Relaxed structures from a DFT study of an O vacancy near the interface of monoclinic HfO2(001) on amorphous SiO2

They can include metastable forms and reference structures, such as a clean host or a free molecule. Learned potentials proposed many of the starting structures, and made any amorphous part.

A periodic cell (Hf50O177Si39, charge +1, net moment 1 μB), relaxed in r2SCAN:
266
Lattice="11.4649 0 0 0.1224 11.5557 0 0 0 26.6217" pbc="T T T"
O 10.516 1.805 0.116
O 0.551 4.058 0.058
O 2.893 8.631 0.053
O 7.957 8.805 0.104
O 3.459 11.288 0.083
O 1.218 6.709 0.177
O 6.226 4.152 0.307
O 2.791 2.261 0.502
O 9.667 5.293 0.5
O 0.609 9.291 0.522
O 7.461 0.193 0.673
O 5.486 7.016 0.685
Hf 5.674 11.374 0.776
Hf 3.582 6.783 0.881
Hf 10.014 9.005 0.991
Hf 0.8 2.209 1.237
Hf 7.821 4.46 1.27
Hf 9.137 0.756 1.421
Hf 4.772 3.203 1.407
Hf 2.424 10.071 1.543
Hf 0.163 5.568 1.59
O 3.636 4.907 1.706
Hf 6.849 7.941 1.681
O 1.21 0.289 1.769
O 8.338 2.651 1.823
O 5.899 9.68 1.909
O 10.652 7.333 1.993
O 5.5 1.436 2.386
O 10.155 10.662 2.402
O 0.934 3.753 2.545
O 7.77 6.14 2.467
O 3.313 8.321 2.532
O 10.837 1.723 2.748
O 8.634 8.643 2.723
O 3.915 10.955 2.737
O 6.316 3.995 2.827
O 1.681 6.25 2.826
O 3.573 2.853 3.217
O 10.334 5.09 3.21
O 8.171 0.537 3.308
O 1.287 9.723 3.276
O 5.893 7.541 3.48
Hf 7.166 2.269 3.71
Hf 2.634 4.608 3.703
Hf 9.516 6.95 3.718
Hf 4.858 9.324 3.747
Hf 0.359 11.54 3.664
Hf 3.993 1.043 4.031
Hf 1.791 7.913 4.129
Hf 8.683 10.275 4.113
Hf 10.878 3.336 4.162
Hf 6.333 5.664 4.188
O 1.961 0.778 4.397
O 8.875 3.027 4.511
O 4.337 5.368 4.476
O 6.669 10.001 4.464
O 11.245 7.541 4.561
O 5.883 1.296 5.044
O 10.568 10.538 5.048
O 1.331 3.628 5.097
O 8.24 5.916 5.117
O 3.664 8.233 5.147
O 11.173 1.456 5.34
O 4.383 10.714 5.333
O 6.62 3.765 5.392
O 2.081 6.067 5.415
O 8.968 8.373 5.375
O 3.612 2.038 5.898
O 1.379 8.956 5.916
O 8.293 11.277 5.936
O 10.516 4.375 5.957
O 5.971 6.578 6.053
Hf 1.609 1.729 6.292
Hf 10.868 8.609 6.349
Hf 6.288 10.949 6.303
Hf 8.497 4.047 6.359
Hf 3.94 6.345 6.385
Hf 9.918 0.407 6.717
Hf 5.331 2.74 6.728
Hf 3.118 9.643 6.741
Hf 0.788 5.057 6.794
Hf 7.714 7.338 6.796
O 2.15 11.437 7.037
O 8.986 2.228 7.136
O 4.379 4.524 7.144
O 6.724 9.111 7.102
O 11.329 6.848 7.237
O 10.893 10.265 7.646
O 6.222 1.037 7.663
O 1.664 3.343 7.71
O 8.586 5.644 7.772
O 4.014 7.948 7.762
O 4.789 10.513 7.928
O 0.112 1.281 7.952
O 7.029 3.617 8.001
O 2.455 5.91 8.044
O 9.361 8.185 8.036
O 8.84 0.076 8.524
O 4.285 2.423 8.545
O 2.014 9.29 8.502
O 11.164 4.701 8.626
O 6.676 7.028 8.687
Hf 7.924 1.865 8.913
Hf 5.673 8.8 8.946
Hf 1.096 11.104 8.882
Hf 3.329 4.203 8.984
Hf 10.238 6.508 9.079
Hf 4.71 0.589 9.291
Hf 0.165 2.886 9.377
Hf 7.107 5.2 9.442
Hf 9.384 9.823 9.362
Hf 2.495 7.552 9.46
O 2.714 0.242 9.672
O 7.395 9.534 9.727
O 9.644 2.432 9.882
O 5.098 4.891 9.864
O 0.53 7.103 9.927
O 11.264 10.12 10.21
O 6.598 0.837 10.258
O 2.027 3.172 10.306
O 8.972 5.374 10.402
O 4.432 7.73 10.394
O 0.465 0.986 10.542
O 7.34 3.29 10.541
O 5.139 10.23 10.512
O 2.828 5.6 10.642
O 9.686 7.919 10.736
O 4.324 1.611 11.08
O 2.112 8.851 11.105
O 8.969 10.96 11.136
O 11.256 3.866 11.269
Hf 2.315 1.208 11.531
O 6.718 6.117 11.527
Hf 9.219 3.633 11.602
Hf 4.709 5.924 11.633
Hf 7.061 10.467 11.603
Hf 0.108 8.269 11.712
Hf 6.137 2.197 11.796
Hf 10.748 11.548 11.831
Hf 3.853 9.474 11.902
Hf 1.553 4.595 12.04
Hf 8.4 7.039 12.398
O 7.526 8.769 12.378
O 3.031 11.15 12.37
O 5.005 3.853 12.48
O 1.452 6.894 12.574
O 11.005 9.854 12.722
O 9.64 1.661 12.812
O 2.535 2.89 12.849
O 7.21 0.673 12.891
O 4.002 7.731 13.015
O 0.7 0.679 13.135
O 7.607 3.081 13.058
O 9.345 4.957 13.102
O 5.466 10.508 13.087
O 10.468 7.098 13.193
O 3.282 5.41 13.271
Si 3.998 3.095 13.532
O 4.776 1.593 13.626
Si 2.707 6.901 13.591
Si 8.248 1.714 13.658
O 0.473 4.799 13.669
Si 10.586 5.607 13.943
Si 5.038 0.039 14.246
O 1.595 9.843 14.268
O 8.009 6.963 14.383
Si 0.839 11.317 14.455
O 3.893 3.557 15.031
O 2.28 7.417 15.074
O 3.944 11 15.092
O 10.798 11.081 15.065
O 8.188 1.695 15.286
O 6.136 0.24 15.409
O 10.39 5.436 15.546
Si 1.588 8.814 15.534
O 8.954 9.172 15.489
O 1.547 0.443 15.693
Si 8.194 7.748 15.759
O 11.5 8.679 15.947
Si 10.335 9.822 15.984
Si 6.877 1.396 16.241
Si 2.9 11.124 16.297
O 5.967 2.74 16.45
Si 4.586 3.604 16.467
O 6.768 8.057 16.451
O 2.417 9.612 16.695
O 4.784 5.181 16.774
O 8.992 6.972 16.978
Si 10.222 5.93 17.067
O 3.464 3.013 17.462
O 10.166 10.349 17.492
O 3.398 0.347 17.563
O 0.117 6.645 17.58
O 7.199 0.806 17.716
O 4.562 7.737 17.67
Si 6.043 8.405 17.827
Si 4.176 6.174 17.899
O 2.597 6.022 18.074
O 6.164 9.99 18.078
O 9.981 4.763 18.219
Si 2.997 1.732 18.305
O 1.422 1.731 18.628
Si 1.194 6.425 18.75
Si 7.003 11.177 18.795
Si 10.029 10.609 19.063
O 6.636 7.71 19.198
O 4.923 5.673 19.26
O 10.682 0.414 19.443
O 8.435 10.706 19.41
O 1.371 7.768 19.615
O 3.862 1.817 19.652
Si 10.71 4.437 19.656
O 0.657 5.228 19.701
Si 0.334 1.51 19.813
O 10.756 9.416 19.898
O 5.906 0.112 20.006
O 10.979 2.886 19.964
Si 6.13 6.419 20.003
O 7.357 5.421 20.273
O 1.824 10.194 20.44
Si 0.744 8.969 20.472
Si 4.724 0.966 20.687
O 9.807 4.93 20.926
O 1.147 1.069 21.169
O 5.543 2.132 21.506
Si 8.346 5.117 21.513
O 5.488 6.731 21.494
O 3.646 0.115 21.57
Si 2.16 11.314 21.578
O 0.578 8.515 22.024
O 7.728 3.718 22.181
Si 6.278 3.114 22.495
Si 5.136 5.673 22.629
O 8.258 6.308 22.619
O 3.637 5.416 23.019
O 1.682 10.668 23.009
Si 0.739 9.363 23.394
O 6.063 5.806 23.913
O 10.748 9.803 23.919
O 6.095 2.523 23.97
Si 7.446 6.669 23.993
O 10.11 0.687 24.334
O 7.057 8.193 24.263
O 11.212 2.963 24.427
O 1.744 4.572 24.369
O 8.261 10.409 24.512
O 3.586 1.396 24.609
Si 3.244 5.056 24.598
O 1.337 8.435 24.575
O 10.78 5.505 24.742
Si 9.797 10.747 24.804
Si 4.84 2.378 24.995
O 4.182 3.838 25.098
Si 0.346 4.319 25.075
Si 11.093 1.58 25.212
O 8.23 6.051 25.245
Si 7.256 9.428 25.335
O 1.139 1.03 25.624
O 3.489 6.26 25.571
Si 9.756 6.222 25.766
O 5.927 10.202 25.761
Si 2.757 1.051 25.979
O 10.203 7.732 25.989
Si 1.383 8.207 26.175
O 5.284 1.79 26.429
O 9.987 10.738 26.417

A periodic cell (Hf50O177Si39, charge +2), relaxed in r2SCAN:
266
Lattice="11.4649 0 0 0.1224 11.5557 0 0 0 26.6217" pbc="T T T"
O 0.61 4.049 0.045
O 2.936 8.591 0.027
O 10.543 1.802 0.112
O 7.981 8.813 0.105
O 3.49 11.284 0.097
O 1.274 6.681 0.151
O 6.205 4.165 0.287
O 2.812 2.287 0.461
O 9.689 5.249 0.477
O 0.639 9.269 0.508
O 7.469 0.203 0.648
O 5.481 7.039 0.687
Hf 5.687 11.368 0.808
Hf 3.584 6.747 0.924
Hf 10.039 8.988 0.994
Hf 0.821 2.197 1.243
Hf 7.817 4.446 1.252
Hf 9.15 0.747 1.418
Hf 4.794 3.188 1.442
Hf 2.451 10.05 1.543
Hf 0.188 5.548 1.588
Hf 6.865 7.928 1.685
O 1.251 0.285 1.766
O 8.347 2.642 1.808
O 3.672 4.886 1.755
O 5.935 9.681 1.913
O 10.679 7.312 1.974
O 5.515 1.413 2.379
O 7.785 6.122 2.445
O 10.173 10.647 2.391
O 0.953 3.741 2.544
O 3.333 8.309 2.527
O 10.855 1.707 2.743
O 8.661 8.624 2.715
O 3.938 10.936 2.736
O 6.334 3.975 2.819
O 1.716 6.24 2.803
O 3.579 2.826 3.224
O 10.361 5.079 3.2
O 8.184 0.522 3.293
O 1.303 9.71 3.259
O 5.912 7.529 3.474
Hf 7.191 2.256 3.718
Hf 2.651 4.594 3.718
Hf 9.538 6.935 3.716
Hf 0.377 11.528 3.665
Hf 4.881 9.313 3.757
Hf 4.003 1.023 4.049
Hf 1.807 7.904 4.131
Hf 8.701 10.261 4.115
Hf 10.895 3.323 4.168
Hf 6.35 5.65 4.193
O 1.976 0.752 4.408
O 8.893 3.014 4.507
O 4.356 5.35 4.482
O 11.263 7.534 4.55
O 6.687 9.989 4.466
O 5.899 1.29 5.04
O 10.585 10.531 5.041
O 1.346 3.616 5.101
O 8.257 5.91 5.104
O 3.68 8.226 5.143
O 11.19 1.449 5.34
O 4.402 10.706 5.336
O 6.638 3.757 5.388
O 2.095 6.059 5.404
O 8.987 8.367 5.367
O 3.626 2.026 5.904
O 1.394 8.955 5.906
O 8.31 11.275 5.927
O 10.529 4.37 5.95
O 5.987 6.572 6.047
Hf 1.621 1.721 6.305
Hf 10.882 8.608 6.349
Hf 6.306 10.946 6.311
Hf 8.512 4.041 6.362
Hf 3.954 6.34 6.388
Hf 9.931 0.403 6.722
Hf 5.344 2.736 6.735
Hf 3.13 9.64 6.747
Hf 0.799 5.051 6.798
Hf 7.727 7.338 6.795
O 2.17 11.435 7.05
O 9.001 2.226 7.136
O 4.39 4.518 7.142
O 6.737 9.11 7.101
O 11.34 6.843 7.227
O 10.906 10.262 7.643
O 6.234 1.033 7.662
O 1.676 3.336 7.718
O 8.596 5.641 7.763
O 4.025 7.945 7.759
O 4.8 10.511 7.933
O 0.125 1.275 7.959
O 7.04 3.612 7.997
O 2.465 5.908 8.035
O 9.371 8.185 8.028
O 8.847 0.074 8.519
O 2.02 9.288 8.496
O 4.298 2.421 8.553
O 11.176 4.698 8.623
O 6.689 7.03 8.679
Hf 7.932 1.862 8.916
Hf 1.111 11.102 8.895
Hf 3.337 4.202 8.984
Hf 5.683 8.801 8.951
Hf 10.247 6.508 9.072
Hf 4.714 0.586 9.302
Hf 0.176 2.884 9.387
Hf 7.116 5.202 9.436
Hf 9.388 9.822 9.365
Hf 2.502 7.552 9.458
O 2.721 0.241 9.695
O 7.399 9.543 9.727
O 9.653 2.427 9.883
O 5.105 4.896 9.852
O 0.534 7.111 9.917
O 11.267 10.127 10.211
O 6.601 0.844 10.26
O 2.042 3.172 10.324
O 8.981 5.379 10.394
O 4.437 7.733 10.389
O 7.349 3.293 10.541
O 5.145 10.234 10.52
O 0.479 0.993 10.56
O 2.833 5.604 10.629
O 9.688 7.932 10.72
O 4.33 1.602 11.102
O 2.117 8.864 11.094
O 8.971 10.968 11.138
O 11.263 3.866 11.268
O 6.724 6.124 11.499
Hf 2.324 1.221 11.561
Hf 9.224 3.632 11.601
Hf 4.715 5.933 11.615
Hf 7.061 10.48 11.61
Hf 0.11 8.286 11.699
Hf 10.627 0.005 11.836
Hf 6.14 2.21 11.8
Hf 3.85 9.489 11.905
Hf 1.563 4.599 12.037
Hf 8.399 7.044 12.366
O 7.52 8.776 12.371
O 3.018 11.155 12.396
O 5.013 3.87 12.458
O 1.452 6.903 12.552
O 11.008 9.864 12.721
O 9.636 1.671 12.818
O 7.207 0.685 12.897
O 2.553 2.912 12.895
O 3.998 7.747 13.014
O 7.608 3.095 13.065
O 9.349 4.973 13.081
O 5.451 10.535 13.098
O 0.686 0.685 13.167
O 3.285 5.421 13.247
O 10.464 7.118 13.174
Si 4.024 3.153 13.557
Si 2.704 6.908 13.573
O 4.77 1.632 13.673
Si 8.243 1.725 13.664
O 0.477 4.816 13.659
Si 10.589 5.627 13.914
Si 5.016 0.061 14.261
O 7.968 6.944 14.341
O 1.583 9.836 14.275
Si 0.81 11.303 14.473
O 4.052 3.726 15.031
O 2.264 7.395 15.061
O 3.927 11.034 15.128
O 10.766 11.05 15.075
O 8.178 1.702 15.295
O 6.132 0.231 15.414
O 10.385 5.468 15.515
Si 1.567 8.788 15.522
O 8.92 9.132 15.495
O 1.504 0.407 15.737
Si 8.127 7.719 15.72
O 11.478 8.644 15.929
Si 10.306 9.78 15.978
Si 6.878 1.376 16.251
Si 2.865 11.087 16.322
O 6.682 8.044 16.38
O 5.964 2.704 16.532
Si 4.596 3.583 16.523
O 2.401 9.564 16.693
Si 10.133 5.909 17.031
O 8.867 6.905 16.951
O 4.793 5.091 17.081
O 3.383 2.901 17.344
O 10.138 10.286 17.498
O 3.323 0.26 17.642
O 11.43 6.674 17.632
O 7.212 0.749 17.713
O 4.488 7.704 17.666
Si 5.979 8.362 17.769
O 2.453 5.986 18.048
Si 4.04 6.177 18.014
O 9.909 4.677 18.119
O 6.121 9.938 18.076
Si 2.947 1.693 18.294
O 1.383 1.741 18.662
Si 1.066 6.406 18.763
Si 6.981 11.123 18.772
O 6.613 7.632 19.121
Si 9.994 10.564 19.061
O 10.638 0.38 19.434
O 8.398 10.649 19.419
O 4.605 5.896 19.529
O 3.87 1.851 19.616
Si 10.57 4.383 19.585
O 1.327 7.73 19.637
O 0.485 5.225 19.719
Si 0.271 1.49 19.814
O 10.713 9.385 19.922
O 5.881 0.085 19.985
O 10.886 2.854 19.964
Si 5.913 6.603 20.113
O 1.779 10.171 20.433
Si 0.704 8.941 20.481
Si 4.681 0.93 20.63
O 6.913 5.449 20.624
O 9.508 4.855 20.743
O 1.081 1.047 21.176
O 3.598 0.108 21.521
O 5.54 2.075 21.516
O 5.345 7.336 21.523
Si 8.183 5.106 21.553
Si 2.109 11.298 21.562
O 0.565 8.489 22.037
O 7.646 3.682 22.302
Si 6.518 2.634 22.581
O 8.345 6.294 22.642
Si 4.943 6.477 22.771
O 3.563 5.816 23.036
O 1.679 10.647 23.003
Si 0.739 9.342 23.4
O 6.063 5.963 23.737
O 10.755 9.783 23.936
O 6.278 2.076 24.025
Si 7.521 6.708 23.988
O 10.138 0.685 24.329
O 1.844 4.46 24.335
O 7.11 8.222 24.264
O 11.254 2.952 24.419
O 4.426 3.767 24.483
Si 3.336 4.987 24.51
O 8.276 10.444 24.515
O 3.597 1.345 24.6
O 1.369 8.411 24.563
O 10.857 5.491 24.737
Si 9.82 10.751 24.813
Si 4.893 2.276 24.926
Si 0.423 4.295 25.063
Si 11.125 1.572 25.213
O 8.252 6.008 25.22
Si 7.285 9.465 25.358
O 1.163 1.002 25.619
O 3.622 5.993 25.667
Si 9.795 6.182 25.753
O 5.934 10.208 25.755
Si 2.777 1.038 25.987
O 10.207 7.7 25.98
Si 1.417 8.188 26.168
O 5.263 1.831 26.422
O 10.012 10.732 26.42

A periodic cell (Hf50O177Si39, charge +1, net moment 1 μB), relaxed in r2SCAN:
266
Lattice="11.4649 0 0 0.1224 11.5557 0 0 0 26.6217" pbc="T T T"
O 0.712 4.053 0.041
O 10.601 1.829 0.119
O 8.065 8.833 0.112
O 3.527 11.258 0.09
O 1.337 6.685 0.183
O 6.383 4.149 0.316
O 9.764 5.281 0.432
O 2.889 2.218 0.541
O 5.601 7.047 0.585
O 0.685 9.277 0.551
O 7.533 0.138 0.748
Hf 3.699 6.779 0.738
Hf 5.728 11.367 0.853
Hf 10.088 9.003 1.012
Hf 0.891 2.187 1.244
Hf 7.959 4.446 1.296
Hf 9.218 0.743 1.44
Hf 4.857 3.235 1.376
Hf 2.491 10.042 1.531
Hf 0.24 5.548 1.582
O 3.723 4.948 1.672
Hf 6.927 7.927 1.671
O 1.273 0.263 1.774
O 8.419 2.624 1.848
O 5.979 9.649 1.938
O 10.715 7.311 1.993
O 5.567 1.449 2.406
O 10.224 10.643 2.423
O 0.987 3.739 2.54
O 7.841 6.138 2.456
O 3.366 8.3 2.496
O 8.701 8.628 2.732
O 4.004 10.95 2.717
O 10.908 1.702 2.752
O 6.386 3.99 2.829
O 1.696 6.219 2.865
O 3.634 2.862 3.189
O 10.355 5.053 3.166
O 8.241 0.526 3.336
O 1.36 9.711 3.285
O 5.931 7.506 3.445
Hf 7.212 2.252 3.717
Hf 2.684 4.598 3.703
Hf 9.569 6.928 3.716
Hf 4.905 9.297 3.741
Hf 0.416 11.519 3.671
Hf 4.043 1.049 4.021
Hf 1.837 7.895 4.121
Hf 8.728 10.259 4.126
Hf 10.921 3.322 4.156
Hf 6.374 5.649 4.18
O 2.013 0.776 4.392
O 8.921 3.014 4.521
O 4.381 5.347 4.487
O 6.711 9.969 4.479
O 11.289 7.523 4.567
O 5.921 1.281 5.05
O 1.371 3.623 5.09
O 8.276 5.903 5.108
O 3.702 8.217 5.138
O 10.61 10.527 5.058
O 11.217 1.445 5.345
O 4.416 10.698 5.327
O 6.659 3.748 5.397
O 2.126 6.056 5.431
O 9.01 8.356 5.383
O 3.648 2.044 5.885
O 10.551 4.378 5.943
O 1.414 8.941 5.914
O 8.325 11.26 5.946
O 6.005 6.577 6.042
Hf 1.647 1.721 6.292
Hf 6.315 10.935 6.305
Hf 8.533 4.036 6.358
Hf 3.977 6.334 6.391
Hf 10.904 8.597 6.354
Hf 9.948 0.398 6.72
Hf 5.361 2.734 6.732
Hf 3.145 9.635 6.735
Hf 0.817 5.052 6.792
Hf 7.74 7.332 6.794
O 2.175 11.429 7.04
O 9.015 2.221 7.148
O 6.748 9.103 7.117
O 4.412 4.519 7.161
O 11.354 6.839 7.249
O 10.913 10.255 7.649
O 6.239 1.028 7.666
O 1.681 3.335 7.705
O 8.6 5.639 7.763
O 4.03 7.941 7.759
O 4.807 10.503 7.931
O 0.132 1.269 7.958
O 7.049 3.606 8.004
O 9.378 8.174 8.048
O 2.474 5.899 8.057
O 8.852 0.062 8.524
O 4.29 2.409 8.539
O 2.027 9.279 8.501
O 11.171 4.686 8.62
O 6.679 7.014 8.684
Hf 7.931 1.85 8.916
Hf 1.102 11.086 8.885
Hf 3.334 4.191 8.991
Hf 5.678 8.787 8.951
Hf 10.242 6.493 9.082
Hf 4.711 0.579 9.29
Hf 0.166 2.876 9.376
Hf 7.106 5.19 9.436
Hf 9.379 9.813 9.368
Hf 2.49 7.542 9.465
O 2.716 0.227 9.68
O 7.393 9.52 9.744
O 9.647 2.408 9.898
O 5.099 4.873 9.881
O 0.527 7.092 9.941
O 11.255 10.112 10.214
O 6.588 0.831 10.262
O 2.018 3.166 10.302
O 8.967 5.346 10.379
O 4.424 7.72 10.399
O 0.465 0.975 10.547
O 7.334 3.276 10.54
O 5.132 10.22 10.52
O 2.823 5.588 10.654
O 9.678 7.898 10.753
O 4.311 1.609 11.078
O 2.098 8.844 11.11
O 8.951 10.964 11.137
O 11.244 3.862 11.271
Hf 2.307 1.199 11.532
O 6.711 6.117 11.529
Hf 9.204 3.626 11.599
Hf 4.698 5.914 11.64
Hf 7.045 10.472 11.612
Hf 11.551 8.266 11.724
Hf 10.606 -0.001 11.828
Hf 6.118 2.202 11.797
Hf 3.837 9.468 11.906
Hf 1.526 4.598 12.047
Hf 8.369 7.043 12.426
O 7.517 8.783 12.401
O 3.006 11.14 12.384
O 4.981 3.849 12.498
O 1.426 6.887 12.581
O 10.972 9.857 12.719
O 9.613 1.663 12.831
O 2.501 2.889 12.839
O 7.183 0.684 12.898
O 3.977 7.728 13.024
O 7.584 3.094 13.055
O 9.316 4.973 13.081
O 5.44 10.509 13.099
O 0.658 0.658 13.153
O 10.432 7.111 13.243
O 3.26 5.404 13.278
Si 3.957 3.093 13.537
O 4.724 1.589 13.627
Si 2.684 6.893 13.597
Si 8.215 1.729 13.667
O 0.44 4.806 13.683
Si 10.545 5.601 13.954
Si 4.985 0.04 14.252
O 1.546 9.807 14.27
O 7.902 6.944 14.395
Si 0.777 11.276 14.458
O 3.805 3.541 15.037
O 2.252 7.391 15.085
O 3.901 10.986 15.106
O 10.742 11.02 15.081
O 8.125 1.738 15.296
O 6.082 0.273 15.409
O 10.284 5.379 15.547
Si 1.539 8.78 15.537
O 8.885 9.111 15.527
O 1.484 0.411 15.693
Si 8.074 7.713 15.783
O 11.453 8.616 15.947
Si 10.28 9.754 15.994
Si 6.803 1.443 16.237
Si 2.84 11.102 16.299
O 5.876 2.777 16.458
Si 4.467 3.598 16.485
O 6.65 8.049 16.476
O 2.354 9.592 16.698
O 4.608 5.175 16.815
O 8.836 6.888 16.988
Si 10.066 5.848 17.069
O 3.351 2.974 17.467
O 10.129 10.266 17.508
O 3.319 0.318 17.578
O 11.418 6.559 17.602
O 4.366 7.752 17.576
O 7.115 0.861 17.719
Si 5.816 8.495 17.762
Si 3.994 6.199 17.907
O 5.965 10.097 17.909
O 9.795 4.674 18.216
O 2.425 5.972 18.167
Si 2.89 1.694 18.316
O 1.309 1.659 18.622
Si 6.859 11.187 18.724
Si 0.994 6.362 18.805
Si 9.887 10.545 19.06
O 6.3 7.981 19.247
O 4.784 5.795 19.274
O 8.277 10.644 19.32
O 10.544 0.347 19.452
O 1.172 7.721 19.636
O 3.744 1.797 19.672
Si 10.479 4.334 19.667
Si 0.214 1.434 19.799
O 0.362 5.229 19.795
O 10.859 2.809 19.942
O 5.793 0.097 19.971
O 7.361 5.785 20.02
Si 5.963 6.606 19.984
O 10.553 9.359 19.956
O 1.631 10.138 20.423
Si 0.556 8.917 20.5
Si 4.587 0.896 20.686
O 9.435 4.617 20.934
O 1.025 1.015 21.161
Si 8.088 5.329 21.362
O 5.489 6.679 21.549
O 3.632 11.544 21.502
O 5.319 1.997 21.648
Si 2.024 11.245 21.55
O 6.702 4.34 22.072
O 0.442 8.461 22.055
Si 6.559 2.607 22.441
O 8.226 6.442 22.513
Si 5.48 5.534 22.666
O 4.092 4.87 23.032
O 1.585 10.621 22.997
Si 0.661 9.319 23.412
O 6.191 2.507 24.003
O 6.149 6.021 24.016
Si 7.55 6.82 23.981
O 10.681 9.769 23.958
O 7.25 8.354 24.241
O 10.234 0.708 24.337
O 1.947 4.49 24.315
O 11.33 2.99 24.424
O 3.697 1.376 24.639
Si 3.471 4.907 24.581
O 1.32 8.417 24.575
O 8.277 10.613 24.612
O 11.011 5.545 24.734
Si 9.845 10.81 24.848
Si 4.97 2.318 25.05
Si 0.541 4.322 25.055
O 8.443 6.125 25.1
Si 11.196 1.615 25.221
O 4.306 3.757 25.373
O 3.617 6.224 25.431
Si 7.339 9.527 25.385
O 1.232 1.045 25.637
Si 9.926 6.235 25.717
O 5.969 10.206 25.823
Si 2.848 1.033 25.999
O 10.364 7.738 26.011
Si 1.414 8.189 26.173
O 5.42 1.732 26.476
O 10.084 10.768 26.452
O 2.948 8.62 26.616
